Relaxed surfaces of In2O3 (R-3m)

Miller indices refer to the conventional cell with roughly a = 3.3 Å, c = 20.6 Å. A slab's termination, or an adsorbate's site, needn't be the most stable one. Unless it was free, the lattice is the bulk crystal's, which may come from another functional.

A (0001) slab (4 In and 6 O atoms), relaxed in r2SCAN+rVV10:
10
Lattice="3.3227 0 0 -1.6613 2.8775 0 0 0 25.7228" pbc="T T F"
O 0 0 7.168
In 1.661 0.959 7.943
O 0 1.918 9.401
In 0 0 10.858
O 1.661 0.959 11.631
O 0 1.918 14.092
In 0 0 14.865
O 1.661 0.959 16.321
In 0 1.918 17.78
O 0 0 18.555

A (0001) slab (6 In and 9 O atoms), relaxed in r2SCAN+rVV10 with the first 5 atoms held:
15
Lattice="3.3227 0 0 -1.6613 2.8775 0 0 0 32.6451" pbc="T T F"
O 0 1.918 14.092
In 0 0 14.865
O 1.661 0.959 16.323
In 0 1.918 17.781
O 0 0 18.553
O 0 0 7.168
In 1.661 0.959 7.943
O 0 1.918 9.401
In 0 0 10.858
O 1.661 0.959 11.631
O 1.661 0.959 21.014
In 0 1.918 21.787
O 0 0 23.244
In 1.661 0.959 24.702
O 0 1.918 25.477
